Relaxed point defects in BaTiO3 (P4mm)

Each is one defect in a periodic cell, named by the atoms that it adds and removes. Nearby atoms may have rearranged, and its site needn't be the most stable one. Unless it was free, the lattice is the bulk crystal's, which may come from another functional.

Sc in place of one Ti atom (Ba26O78ScTi25, charge -1), loosely relaxed in r2SCAN:
130
Lattice="11.9171 3.9724 0 0 11.9171 -4.1127 3.9724 0 12.338" pbc="T T T"
O 5.981 13.898 -4.023
Ti 1.98 9.928 -2.173
Ti 5.952 9.93 -2.166
Ti 9.924 9.929 -2.164
Ti 9.924 13.905 -2.167
O 1.987 7.92 -2.011
O 5.964 7.937 -2.014
O 3.988 9.908 -2.021
O 7.95 9.92 -2.014
O 11.914 9.924 -2.013
O 1.986 11.815 -2.012
O 5.981 11.901 -2.016
O 9.927 11.907 -2.014
O 7.969 13.894 -2.006
O 11.911 13.881 -2.019
O 1.984 1.983 -0.054
Ba 3.97 3.969 -0.041
Ba 7.938 3.971 -0.038
Ba 3.974 7.949 -0.037
Ba 7.934 7.95 -0.037
Ba 11.915 7.942 -0.041
Ba 3.984 11.906 -0.025
Ba 7.942 11.92 -0.031
Ba 11.912 11.921 -0.037
O 1.983 5.978 0.093
O 5.956 5.963 0.1
O 9.903 5.961 0.088
O 1.987 9.924 0.113
O 5.958 9.934 0.107
O 9.925 9.936 0.104
O 9.933 13.906 0.109
Ti 5.957 1.982 1.941
Ti 1.982 5.959 1.941
Ti 5.954 5.957 1.946
Ti 9.92 5.957 1.938
Ti 9.926 9.929 1.947
Sc 1.981 1.985 2.012
Ti 1.984 9.928 1.953
Ti 5.955 9.928 1.954
Ti 9.926 13.899 1.953
O 4.073 1.982 2.103
O 5.975 3.982 2.096
O 9.909 3.964 2.095
O 1.984 4.075 2.105
O 3.978 5.984 2.098
O 7.918 5.968 2.106
O 11.809 5.962 2.102
O 1.985 7.977 2.114
O 5.959 7.957 2.1
O 9.905 7.963 2.097
O 3.975 9.941 2.104
O 7.939 9.944 2.103
O 11.902 9.957 2.097
O 5.958 11.92 2.107
O 9.925 11.927 2.104
O 11.917 13.913 2.102
Ba 3.985 3.979 4.087
Ba 7.937 3.968 4.083
Ba 11.903 3.96 4.084
Ba 3.969 7.947 4.08
Ba 7.937 7.945 4.079
Ba 11.899 7.955 4.084
Ba 3.981 11.925 4.085
Ba 7.934 11.924 4.084
Ba 11.915 11.92 4.08
O 1.982 1.988 4.243
O 5.97 1.984 4.24
O 5.952 5.959 4.224
O 9.913 5.958 4.229
O 5.957 9.92 4.215
O 9.929 9.931 4.223
O 13.901 9.942 4.23
O 9.941 13.902 4.213
O 13.905 13.909 4.226
Ti 5.955 1.983 6.09
Ti 5.953 5.959 6.07
Ti 9.921 5.954 6.068
Ti 13.899 5.956 6.086
Ti 5.951 9.928 6.064
Ti 9.925 9.929 6.066
Ti 13.899 9.928 6.067
Ti 9.926 13.9 6.06
Ti 13.897 13.904 6.068
O 3.97 1.989 6.218
O 7.951 1.99 6.221
O 5.957 3.976 6.218
O 9.929 3.976 6.218
O 13.902 3.982 6.222
O 3.971 5.956 6.215
O 7.942 5.958 6.219
O 11.914 5.96 6.215
O 5.957 7.938 6.212
O 9.93 7.945 6.218
O 13.901 7.948 6.219
O 3.974 9.927 6.215
O 7.949 9.926 6.214
O 11.918 9.929 6.215
O 5.959 11.892 6.197
O 9.936 11.913 6.215
O 13.904 11.917 6.219
O 11.925 13.901 6.21
Ba 3.981 3.964 8.198
Ba 7.932 3.962 8.198
Ba 11.912 3.97 8.193
Ba 3.964 7.936 8.191
Ba 7.943 7.937 8.191
Ba 11.913 7.942 8.193
Ba 3.969 11.919 8.186
Ba 7.941 11.917 8.185
Ba 11.922 11.911 8.19
O 5.959 1.983 8.339
O 5.956 5.963 8.322
O 9.928 5.956 8.331
O 13.891 5.959 8.328
O 5.958 9.907 8.313
O 9.935 9.926 8.327
O 13.9 9.924 8.331
O 13.902 13.901 8.325
Ti 5.953 5.959 10.171
Ti 9.926 5.958 10.176
Ti 13.897 5.957 10.179
O 3.951 1.983 10.307
Ti 5.953 1.984 10.253
O 7.969 1.981 10.307
O 5.959 3.985 10.31
O 9.934 3.97 10.326
O 13.901 3.971 10.329
O 7.949 5.954 10.324
O 11.913 5.955 10.321
O 13.9 7.941 10.328

Cr in place of one Ti atom (Ba12CrO36Ti11, charge +2), loosely relaxed in r2SCAN:
60
Lattice="-3.9724 -7.9447 -4.1127 3.9724 -7.9447 4.1127 -7.9447 3.9724 4.1127" pbc="T T T"
Ti -6.071 -5.964 -2.141
O -1.982 -11.896 -2.018
O -3.951 -9.904 -2.013
O -5.924 -7.927 -2.004
O -1.982 -7.741 -2.029
O -7.918 -5.965 -2.01
O -3.745 -5.953 -2.025
O -1.978 -4.16 -2.028
Ba -3.95 -7.916 -0.034
Ba -7.934 -3.98 -0.021
Ba -3.951 -3.996 -0.037
O -1.952 -13.9 0.131
O -5.959 -9.921 0.071
O -1.988 -9.919 0.098
O -5.943 -5.955 0.105
O -9.928 -5.933 0.131
O -5.982 -1.992 0.138
O -1.973 -1.998 0.094
O -1.98 -5.957 0.204
Cr -9.929 -1.985 1.823
Ti -5.979 -9.93 1.877
Ti -1.922 -1.998 1.943
Ti -2.018 -9.933 1.954
Ti -9.917 -6.054 1.962
Ti -5.96 -5.963 1.956
Ti -2.003 -5.966 1.99
Ti -5.854 -1.993 1.965
O -5.962 -11.908 2.115
O -1.955 -11.931 2.113
O 0.026 -9.956 2.116
O -7.935 -9.929 2.102
O -3.974 -9.94 2.099
O -1.973 -7.963 2.132
O 1.99 -7.962 2.102
O -5.961 -7.949 2.106
O -3.982 -5.952 2.127
O 0.043 -5.959 2.134
O -7.962 -5.936 2.106
O -5.982 -3.96 2.12
O -1.969 -3.941 2.126
O -8.146 -1.985 2.082
O -3.988 -1.98 2.085
O -5.98 -0.011 2.126
Ba -7.956 -7.929 4.093
Ba -3.97 -7.936 4.084
Ba -0.013 -7.943 4.087
Ba -7.975 -3.952 4.069
Ba -3.985 -3.979 4.08
Ba -0.011 -3.984 4.094
Ba -7.967 -0.035 4.069
Ba -3.977 0 4.086
O -5.974 -1.99 4.222
O -5.955 -9.926 4.262
O -5.965 -5.981 4.255
O -1.995 -5.96 4.256
Ti -2.07 -5.962 6.09
Ti -6.003 -5.877 6.082
Ti -5.982 -1.999 6.06
O -3.979 -5.98 6.231
Ba -3.982 -3.978 8.203

Cr in place of one Ti atom (Ba12CrO36Ti11, charge -2, atomic moments summing to 1.8 μB), loosely relaxed in r2SCAN:
60
Lattice="-3.9724 -7.9447 -4.1127 3.9724 -7.9447 4.1127 -7.9447 3.9724 4.1127" pbc="T T T"
Ti -5.924 -5.956 -2.135
O -1.995 -11.924 -2.014
O -3.965 -9.937 -2.005
O -1.988 -7.971 -2.029
O -5.966 -7.942 -2.007
O -7.961 -5.96 -2.005
O -4 -5.959 -2.025
O -1.989 -3.946 -2.03
Ba -3.977 -7.952 -0.022
Ba -7.956 -3.952 -0.001
Ba -3.969 -3.974 -0.025
O -2 -13.901 0.099
O -5.953 -9.934 0.109
O -1.978 -9.932 0.097
O -9.929 -5.968 0.098
O -5.957 -5.952 0.094
O -1.985 -5.958 0.061
O -5.94 -1.981 0.088
O -1.983 -1.983 0.105
Ti -1.984 -9.936 1.976
Ti -5.957 -5.964 1.973
Ti -1.99 -5.968 1.955
Ti -9.937 -5.933 1.979
Cr -9.932 -1.988 2.046
Ti -5.994 -1.992 1.971
Ti -2.006 -1.987 1.99
O -5.969 -11.931 2.099
O -1.994 -11.913 2.102
O -7.97 -9.932 2.098
Ti -5.947 -9.937 2.054
O -3.963 -9.93 2.096
O -0.004 -9.926 2.1
O -5.964 -7.93 2.095
O -1.991 -7.938 2.091
O 1.976 -7.937 2.098
O -7.94 -5.963 2.109
O -3.967 -5.958 2.099
O -0.015 -5.957 2.094
O -5.957 -3.968 2.101
O -1.99 -3.976 2.094
O -7.922 -1.985 2.09
O -3.962 -1.986 2.107
O -5.963 -0.002 2.103
Ba -7.937 -11.9 4.111
O -5.961 -9.932 4.13
Ba -7.932 -7.965 4.106
Ba -3.983 -7.968 4.108
Ba 0.005 -7.946 4.092
Ba -7.948 -3.971 4.088
Ba -3.956 -3.966 4.099
Ba -0.004 -3.966 4.097
Ba -7.954 0.001 4.09
Ba -3.957 -0.007 4.1
O -1.983 -5.963 4.209
O -5.952 -5.947 4.202
O -5.958 -1.984 4.202
Ti -5.944 -5.985 6.087
Ti -1.961 -5.962 6.088
Ti -5.95 -1.986 6.081
O -3.985 -5.954 6.22

Cr in place of one Ti atom (Ba12CrO36Ti11, charge -1, atomic moments summing to 2.7 μB), loosely relaxed in r2SCAN:
60
Lattice="-3.9724 -7.9447 -4.1127 3.9724 -7.9447 4.1127 -7.9447 3.9724 4.1127" pbc="T T T"
Ti -5.947 -5.964 -2.162
O -1.975 -11.919 -2.014
O -3.959 -9.943 -2.017
O -1.981 -7.977 -2.031
O -5.957 -7.95 -2.008
O -7.938 -5.956 -2.015
O -4.005 -5.957 -2.03
O -1.978 -3.934 -2.032
Ba -3.984 -7.949 -0.041
Ba -7.977 -3.953 -0.024
Ba -3.977 -3.974 -0.045
O -2.002 -13.901 0.094
O -5.951 -9.929 0.128
O -1.977 -9.93 0.098
O -9.93 -5.971 0.095
O -1.985 -5.955 0.063
O -5.958 -5.949 0.096
O -5.942 -1.981 0.089
O -1.981 -1.982 0.102
Ti -5.992 -5.959 1.947
Ti -2.02 -5.971 1.933
Ti -6.011 -1.987 1.946
Ti -5.991 -9.929 2.028
Ti -2.018 -9.945 1.951
Ti -9.964 -5.937 1.955
Cr -9.941 -1.99 2.026
Ti -2.024 -1.992 1.957
O -5.949 -11.922 2.097
O -1.983 -11.901 2.101
O -7.936 -9.924 2.084
O -3.938 -9.92 2.088
O 0.019 -9.913 2.09
O -5.944 -7.923 2.095
O -1.972 -7.929 2.092
O 1.999 -7.92 2.097
O -7.917 -5.961 2.094
O -3.946 -5.954 2.084
O 0.008 -5.953 2.078
O -5.939 -3.965 2.1
O -1.974 -3.977 2.094
O -7.911 -1.984 2.075
O -3.944 -1.989 2.096
O -5.944 0 2.1
Ba -7.938 -11.89 4.103
O -5.958 -9.927 4.14
Ba -7.941 -7.972 4.099
Ba -3.997 -7.963 4.089
Ba -0.004 -7.942 4.082
Ba -7.964 -3.974 4.071
Ba -3.968 -3.966 4.082
Ba -0.012 -3.968 4.086
Ba -7.962 0.004 4.073
Ba -3.973 -0.003 4.078
O -1.981 -5.96 4.208
O -5.951 -5.94 4.203
O -5.96 -1.982 4.2
Ti -5.981 -5.993 6.064
Ti -1.999 -5.958 6.063
Ti -5.989 -1.993 6.06
O -3.951 -5.948 6.208

Cr in place of one Ti atom (Ba12CrO36Ti11, charge +1, atomic moments summing to 0.9 μB), loosely relaxed in r2SCAN:
60
Lattice="-3.9724 -7.9447 -4.1127 3.9724 -7.9447 4.1127 -7.9447 3.9724 4.1127" pbc="T T T"
Ti -5.923 -5.969 -2.186
O -4.014 -5.961 -2.058
O -1.987 -11.896 -2.012
O -3.965 -9.902 -2.003
O -2.018 -7.706 -1.974
O -7.971 -5.963 -2.016
O -2.013 -4.208 -1.979
Ba 0.005 -11.925 0.004
Ba -3.983 -7.919 -0.028
Ba -0.031 -7.929 -0.029
Ba -7.945 -3.986 -0.045
Ba -3.976 -4.001 -0.036
O -2.002 -13.902 0.08
O -5.97 -9.919 0.102
O -1.988 -9.909 0.084
O -5.973 -5.955 0.122
O -1.978 -5.958 0.144
O -5.955 -1.997 0.097
O -1.981 -2.004 0.087
O -9.94 -5.93 0.156
Ti -5.994 -9.93 1.924
Ti -2.029 -9.943 1.949
Cr -9.86 -1.988 1.914
Ti -5.925 -1.997 1.933
Ti -1.973 -1.994 1.938
Ti -9.933 -6.061 1.995
Ti -5.971 -5.96 1.958
Ti -2.013 -5.969 1.959
O -7.995 -1.994 2.047
O -5.979 -11.9 2.112
O -2.002 -11.904 2.093
O 0.038 -9.961 2.107
O -7.947 -9.92 2.103
O -3.967 -9.914 2.088
O 1.993 -7.958 2.098
O -5.981 -7.934 2.118
O -1.969 -7.948 2.12
O -3.979 -5.956 2.108
O 0.027 -5.956 2.111
O -7.982 -5.917 2.12
O -5.977 -3.97 2.124
O -1.973 -3.959 2.117
O -3.992 -2 2.086
O -5.977 -0.015 2.116
O -2.005 -0.014 2.091
Ba -7.931 -11.907 4.106
Ba -3.972 -7.941 4.082
Ba -0.015 -7.944 4.1
Ba -3.97 -3.973 4.07
Ba -0.019 -3.979 4.109
Ba -7.968 -0.018 4.073
Ba -3.968 0.007 4.057
O -2 -5.957 4.232
O -5.969 -1.984 4.238
O -5.939 -9.929 4.262
O -5.959 -5.982 4.257
Ti -1.986 -5.967 6.072
Ti -5.976 -5.863 6.1
Ti -5.986 -1.992 6.076
O -3.996 -5.997 6.233

As in place of one O atom (AsBa12O35Ti12, charge -1), loosely relaxed in r2SCAN:
60
Lattice="-3.9724 -7.9447 -4.1127 3.9724 -7.9447 4.1127 -7.9447 3.9724 4.1127" pbc="T T T"
Ti -5.909 -5.968 -2.136
O -1.975 -11.92 -2.022
O -3.943 -9.931 -2.035
O -5.958 -7.929 -2.027
O -7.944 -5.955 -2.027
O -1.972 -7.985 -1.856
O -4.013 -5.95 -1.859
Ti -1.99 -5.96 -1.821
O -1.977 -3.934 -1.846
Ba -0.105 -11.817 -0.023
Ba -3.988 -7.955 -0.002
Ba 0.031 -7.98 0.036
Ba -7.838 -4.071 -0.015
Ba -4.012 -3.942 0.036
Ba 0.028 -3.931 0.031
Ba -0.117 -0.11 -0.025
O -1.928 -13.897 0.105
O -1.971 -9.919 0.098
O -5.951 -5.958 0.103
O -9.914 -5.89 0.096
O -6.013 -1.982 0.123
O -2.014 -1.994 0.102
O -1.973 -5.962 0.172
Ti -6.01 -9.937 1.827
Ti 1.945 -9.997 2.017
O -3.931 -9.935 1.956
Ti -2.054 -9.925 1.972
O -5.963 -7.924 1.962
Ti -5.965 -6.008 1.963
Ti -9.956 -5.9 1.993
Ti -6.03 -1.983 2.015
Ti -2.049 -2.001 2.014
O -1.974 -11.907 2.104
O 0.021 -9.93 2.118
O -1.969 -7.952 2.125
O 1.989 -7.922 2.101
O -7.924 -5.956 2.1
O -3.963 -5.963 2.117
Ti -1.966 -5.953 2.061
O 0.002 -5.958 2.108
O -5.953 -3.97 2.119
O -1.982 -3.984 2.103
O -3.964 -1.984 2.095
O -5.949 0.004 2.104
O -7.909 -1.982 2.254
O -1.978 -1.987 4.022
As -5.958 -9.943 4.146
Ba 0.002 -7.956 4.108
Ba -3.876 -7.846 4.117
Ba -4.017 -4.002 4.078
Ba 0.029 -3.981 4.07
Ba -4.005 0.029 4.062
O -5.959 -6.021 4.239
O -1.945 -5.958 4.167
O -5.969 -1.981 4.189
O -1.983 -4.003 6.046
O -3.993 -1.989 6.038
Ti -1.971 -5.91 6.08
Ti -5.938 -1.992 6.055
O -3.944 -5.959 6.206

As in place of one O atom (AsBa12O35Ti12, charge +1, atomic moments summing to 1.3 μB), loosely relaxed in r2SCAN:
60
Lattice="-3.9724 -7.9447 -4.1127 3.9724 -7.9447 4.1127 -7.9447 3.9724 4.1127" pbc="T T T"
Ti -5.97 -5.974 -2.167
O -3.92 -9.916 -2.051
O -5.934 -7.937 -2.04
O -7.896 -5.953 -2.031
O -1.957 -7.932 -1.916
O -3.931 -5.958 -1.916
O -1.966 -3.973 -1.913
Ti -2.034 -5.978 -1.684
Ba -0.14 -11.812 -0.019
Ba -4 -7.966 0.011
Ba 0.013 -7.976 0.037
Ba -7.813 -4.101 -0.017
Ba -4.024 -3.944 0.041
Ba 0.014 -3.946 0.029
Ba -0.127 -0.103 -0.028
O -1.927 -13.898 0.096
O -1.987 -9.91 0.117
O -5.93 -5.975 0.119
O -9.908 -5.896 0.07
O -6.007 -1.983 0.116
O -1.992 -1.999 0.082
O -1.956 -5.962 0.18
Ti -6.049 -9.935 1.732
Ti 1.916 -9.996 1.993
O -3.958 -9.933 2.034
Ti -2.075 -9.924 1.988
O -5.957 -7.962 2.029
Ti -5.993 -6.002 1.978
Ti -9.985 -5.934 1.961
Ti -6.04 -1.993 1.989
Ti -2.065 -1.998 1.971
O -1.957 -11.914 2.112
O 0.032 -9.937 2.109
O -9.905 -7.913 2.081
O -1.962 -7.944 2.138
O 2.003 -7.934 2.093
O -7.907 -5.955 2.098
O -3.932 -5.966 2.128
O 0.035 -5.952 2.123
Ti -2.008 -5.942 2.132
O -5.951 -3.97 2.118
O -1.966 -3.984 2.1
O -3.952 -1.982 2.081
O -5.941 0.023 2.1
O -7.919 -1.975 2.199
O -1.965 -1.99 4.009
Ba -4.007 0.02 4.044
Ba -0.015 -7.957 4.105
Ba -3.86 -7.826 4.13
Ba -4.032 -3.989 4.065
Ba 0.026 -3.969 4.077
As -5.942 -9.946 4.16
O -5.958 -6.016 4.227
O -1.952 -5.938 4.17
O -5.965 -1.976 4.207
Ti -2.011 -5.921 6.119
O -1.973 -3.973 6.11
Ti -5.996 -2.004 6.055
O -3.951 -1.986 6.09
O -3.916 -5.951 6.201

As in place of one O atom (AsBa12O35Ti12, charge +3), loosely relaxed in r2SCAN:
60
Lattice="-3.9724 -7.9447 -4.1127 3.9724 -7.9447 4.1127 -7.9447 3.9724 4.1127" pbc="T T T"
O -3.744 -5.986 -2.256
Ti -6.063 -5.952 -2.212
O -3.95 -9.903 -2.08
O -5.921 -7.916 -2.064
O -1.893 -8.055 -1.911
Ti -1.617 -6.31 -1.543
Ba -0.346 -11.598 -0.187
Ba -3.958 -4.011 -0.065
O -5.955 -9.92 0.032
Ba -4.023 -7.964 -0.009
O -9.948 -5.92 0.014
Ba -7.916 -3.996 -0.031
O -1.966 -2.058 0.045
O -1.984 -13.867 0.061
Ba 0.109 -8.052 0.131
O -5.893 -5.953 0.057
O -5.955 -1.994 0.123
O -2.117 -9.84 0.214
O -1.999 -5.946 0.224
Ti -6.031 -9.919 1.833
Ti -10.001 -5.977 1.83
Ti -5.964 -5.996 1.918
Ti -1.984 -2.025 1.915
Ti -2.092 -9.923 2.044
O -7.927 -5.931 1.997
O 1.929 -3.937 2.003
Ti -5.849 -2.063 1.96
O -3.944 -13.876 2.065
O -1.978 -11.912 2.104
O -5.98 -11.841 2.147
O 0.041 -9.971 2.101
O -7.949 -9.893 2.097
O 2 -7.997 2.078
O -5.955 -7.933 2.068
O -3.938 -5.97 2.127
Ti -1.994 -5.975 2.14
O 0.031 -5.966 2.115
O -5.884 -3.973 2.093
O -1.951 -3.943 2.115
O -3.931 -1.981 2.072
O -5.932 0.042 2.092
O -4.03 -9.898 2.204
O -1.949 -7.928 2.18
O -7.81 -2.084 2.237
Ba 3.863 -8.015 4.017
Ba -3.96 0.013 4.031
Ba 0.01 -7.959 4.094
Ba -3.886 -7.88 4.083
Ba -3.98 -3.983 4.078
Ba -0.038 -3.96 4.096
Ba -7.915 -0.004 4.104
O -5.968 -5.996 4.216
O -1.978 -5.925 4.194
O -5.922 -1.999 4.23
As -6.429 -9.433 4.769
O -5.903 -8.164 6.017
Ti -2.048 -5.994 6.095
Ti -6.005 -5.928 6.055
Ti -5.972 -1.961 6.058
O -3.955 -5.999 6.186

As in place of one O atom (AsBa12O35Ti12, atomic moments summing to 0.6 μB), relaxed in r2SCAN:
60
Lattice="-3.9724 -7.9447 -4.1127 3.9724 -7.9447 4.1127 -7.9447 3.9724 4.1127" pbc="T T T"
Ti -5.958 -5.975 -2.154
O -1.96 -11.92 -2.019
O -3.935 -9.934 -2.039
O -5.939 -7.927 -2.027
O -7.911 -5.96 -2.032
O -3.938 -5.955 -1.929
O -1.961 -7.994 -1.839
O -1.973 -3.927 -1.83
Ti -2.011 -5.951 -1.742
Ba -0.109 -11.815 -0.022
Ba -3.99 -7.958 -0.002
Ba 0.03 -7.98 0.039
Ba -7.84 -4.081 -0.018
Ba -4.017 -3.944 0.038
Ba -0.122 -0.106 -0.027
O -1.932 -13.897 0.102
O -1.991 -9.93 0.125
O -9.911 -5.885 0.084
O -5.93 -5.949 0.092
O -6.006 -1.983 0.112
O -2.005 -1.986 0.103
O -1.958 -5.964 0.176
Ti -6.021 -9.935 1.78
O -5.957 -7.918 1.949
Ti 1.929 -9.99 2.011
O -3.964 -9.933 2.025
Ti -2.055 -9.927 1.987
Ti -5.983 -6.016 1.956
Ti -9.968 -5.899 1.984
Ti -6.028 -1.989 1.986
Ti -2.05 -2.005 1.989
O -1.965 -11.914 2.109
O 0.014 -9.928 2.118
O -1.974 -7.949 2.129
O 1.999 -7.931 2.104
O -7.91 -5.957 2.095
O -3.946 -5.957 2.118
Ti -1.996 -5.953 2.105
O 0.023 -5.959 2.117
O -5.957 -3.956 2.114
O -1.976 -3.981 2.102
O -3.965 -1.981 2.088
O -5.948 0.004 2.096
O -7.94 -1.976 2.195
O -1.975 -1.985 4.021
Ba -0.004 -7.955 4.107
Ba -3.891 -7.845 4.124
Ba -4.034 -3.992 4.076
Ba 0.026 -3.978 4.069
Ba -7.911 0.037 4.145
Ba -4.016 0.023 4.054
As -5.945 -9.944 4.152
O -5.958 -6.024 4.241
O -1.95 -5.964 4.152
O -5.966 -1.98 4.207
O -1.971 -4.012 6.03
Ti -2.002 -5.906 6.089
Ti -5.976 -1.989 6.063
O -3.947 -1.993 6.098
O -3.926 -5.957 6.2

As in place of one O atom (AsBa12O35Ti12, charge +2, atomic moments summing to 0.6 μB), loosely relaxed in r2SCAN:
60
Lattice="-3.9724 -7.9447 -4.1127 3.9724 -7.9447 4.1127 -7.9447 3.9724 4.1127" pbc="T T T"
O -3.528 -5.954 -2.571
Ti -6.115 -5.958 -2.21
O -2.003 -11.86 -2.039
O -3.947 -9.887 -2.039
O -5.908 -7.887 -2.03
O -7.931 -5.939 -2.043
O -1.898 -3.966 -1.862
O -1.881 -7.949 -1.849
Ti -1.716 -6.027 -1.618
Ba -0.209 -11.732 -0.093
Ba -3.981 -7.953 -0.004
Ba -7.855 -4.036 0.002
Ba -3.986 -3.968 0.011
O -2.008 -13.883 0.063
Ba 0.071 -8.033 0.086
O -5.885 -5.963 0.064
O -9.932 -5.872 0.068
Ba 0.058 -3.927 0.072
O -5.984 -1.989 0.139
O -2.02 -2.009 0.117
O -2.06 -9.901 0.191
O -2.048 -5.958 0.196
Ti -6.048 -9.921 1.781
Ti -5.947 -5.992 1.939
Ti -9.956 -5.916 1.926
Ti 1.91 -10.048 1.985
Ti -2.066 -9.915 2.03
O -5.971 -7.966 2.029
Ti -5.908 -1.991 2
Ti -2.013 -2.003 1.981
O -1.941 -11.958 2.123
O -0.006 -9.966 2.129
O 1.962 -7.932 2.091
O -3.977 -5.978 2.142
O -0.035 -5.951 2.105
O -7.918 -5.945 2.053
O -5.932 -3.974 2.109
O -1.988 -3.964 2.122
O -3.957 -1.967 2.102
O -5.941 0.033 2.105
O -4.042 -9.944 2.169
O -1.991 -7.958 2.16
Ti -1.975 -5.952 2.155
O -7.845 -1.991 2.274
Ba 3.776 -8.094 4.02
Ba -0.016 -7.966 4.089
Ba -3.914 -7.887 4.132
Ba -4.037 -4.001 4.083
Ba -0.002 -3.948 4.074
O -1.985 -1.973 4.074
Ba -4.005 0.037 4.068
O -5.979 -6.04 4.247
O -1.985 -5.944 4.176
O -5.965 -1.976 4.214
As -6.202 -9.912 4.332
Ti -2.074 -5.923 6.102
O -2.008 -3.966 6.142
Ti -5.962 -2.015 6.057
O -4.007 -1.976 6.081
O -3.947 -5.963 6.187

Cu in place of one Ti atom (Ba12CuO36Ti11, charge -3), loosely relaxed in r2SCAN:
60
Lattice="-3.9724 -7.9447 -4.1127 3.9724 -7.9447 4.1127 -7.9447 3.9724 4.1127" pbc="T T T"
Ti -5.922 -5.958 -2.141
O -1.978 -11.959 -1.994
O -3.964 -9.969 -2.011
O -1.984 -8.093 -2.017
O -5.973 -7.937 -2.001
O -7.99 -5.944 -1.983
O -4.106 -5.941 -1.989
Ba -0.056 -4 -0.052
Ba -3.968 -11.904 -0.007
O -5.946 -9.915 0.023
Ba -3.94 -7.923 -0.047
Ba -7.975 -3.954 -0.002
Ba -3.925 -3.999 -0.043
O -2 -13.894 0.095
O -1.962 -9.947 0.109
O -9.943 -5.994 0.07
O -5.973 -5.934 0.11
O -5.935 -2.003 0.069
O -1.979 -1.968 0.133
O -2.003 -5.972 0.249
Cu -9.914 -2.004 1.885
Ti -1.988 -9.932 1.977
Ti -5.961 -5.962 1.973
Ti -1.99 -5.971 2.033
Ti -9.949 -5.945 1.96
Ti -5.99 -2 1.95
Ti -2.006 -1.995 2.036
O -2.011 -11.891 2.118
O 1.988 -11.762 2.108
Ti -5.951 -9.929 2.05
O -3.949 -9.918 2.054
O -0.01 -9.894 2.098
O -5.949 -7.92 2.058
O 1.991 -7.897 2.125
O -7.922 -5.992 2.101
O -0.007 -5.964 2.141
O -5.931 -3.978 2.102
O -1.989 -3.979 2.147
O -7.812 -1.989 2.102
O -3.938 -1.992 2.116
O -5.938 0.001 2.095
O -1.994 -7.962 2.156
O -3.99 -5.971 2.155
O -5.967 -9.927 3.914
Ba -7.931 -11.897 4.119
Ba -7.922 -7.973 4.117
Ba -4.007 -7.975 4.124
Ba 0.02 -7.959 4.11
Ba -3.969 -3.961 4.102
Ba -7.993 -3.941 4.056
Ba -3.965 -0.008 4.091
O -1.993 -5.983 4.23
O -5.975 -5.924 4.193
O -5.971 -1.987 4.215
Ti -5.961 -5.969 6.082
Ti -1.971 -5.966 6.1
Ti -5.961 -1.983 6.084
O -3.964 -5.92 6.218
O -1.981 -3.984 6.168
O -3.985 -1.982 6.162

Cu in place of one Ti atom (Ba12CuO36Ti11, charge -1, atomic moments summing to 2 μB), loosely relaxed in r2SCAN:
60
Lattice="-3.9724 -7.9447 -4.1127 3.9724 -7.9447 4.1127 -7.9447 3.9724 4.1127" pbc="T T T"
Ti -5.955 -5.96 -2.147
O -1.975 -11.925 -2.002
O -3.963 -9.946 -2.007
O -5.956 -7.955 -1.995
O -1.982 -7.993 -2.027
O -7.937 -5.957 -2.005
O -4.016 -5.963 -2.023
O -1.981 -3.925 -2.026
Ba -3.97 -7.942 -0.03
Ba -7.965 -3.955 -0.016
Ba -3.963 -3.984 -0.036
O -1.995 -13.903 0.11
O -5.949 -9.927 0.129
O -1.975 -9.931 0.11
O -9.931 -5.974 0.1
O -1.987 -5.957 0.13
O -5.954 -5.95 0.11
O -5.938 -1.989 0.098
O -1.981 -1.985 0.116
Ti -5.988 -9.935 2.017
Ti -2.016 -9.94 1.965
Ti -5.981 -5.966 1.962
Ti -2.02 -5.974 1.981
Ti -9.955 -5.946 1.96
Cu -9.94 -1.986 2.018
Ti -5.992 -2.001 1.952
Ti -2.012 -1.994 1.967
O -5.946 -11.922 2.1
O -1.978 -11.908 2.111
O -7.939 -9.927 2.089
O -3.939 -9.922 2.095
O 0.017 -9.916 2.101
O -5.947 -7.926 2.102
O -1.973 -7.94 2.117
O 1.999 -7.935 2.111
O -7.924 -5.963 2.101
O -3.959 -5.959 2.111
O 0.014 -5.959 2.104
O -5.943 -3.967 2.112
O -1.979 -3.974 2.121
O -7.896 -1.983 2.082
O -3.955 -1.989 2.109
O -5.944 0.007 2.108
Ba -7.938 -11.898 4.109
O -5.956 -9.933 4.097
Ba -7.937 -7.962 4.107
Ba -3.995 -7.967 4.105
Ba -0.002 -7.949 4.095
Ba -7.975 -3.963 4.075
Ba -3.97 -3.97 4.095
Ba -0.008 -3.966 4.101
Ba -7.975 -0.008 4.076
Ba -3.969 -0.001 4.087
O -1.979 -5.962 4.209
O -5.957 -5.937 4.209
O -5.963 -1.984 4.215
Ti -5.983 -5.969 6.065
Ti -2.001 -5.971 6.074
Ti -5.99 -1.983 6.071
O -3.95 -5.95 6.214
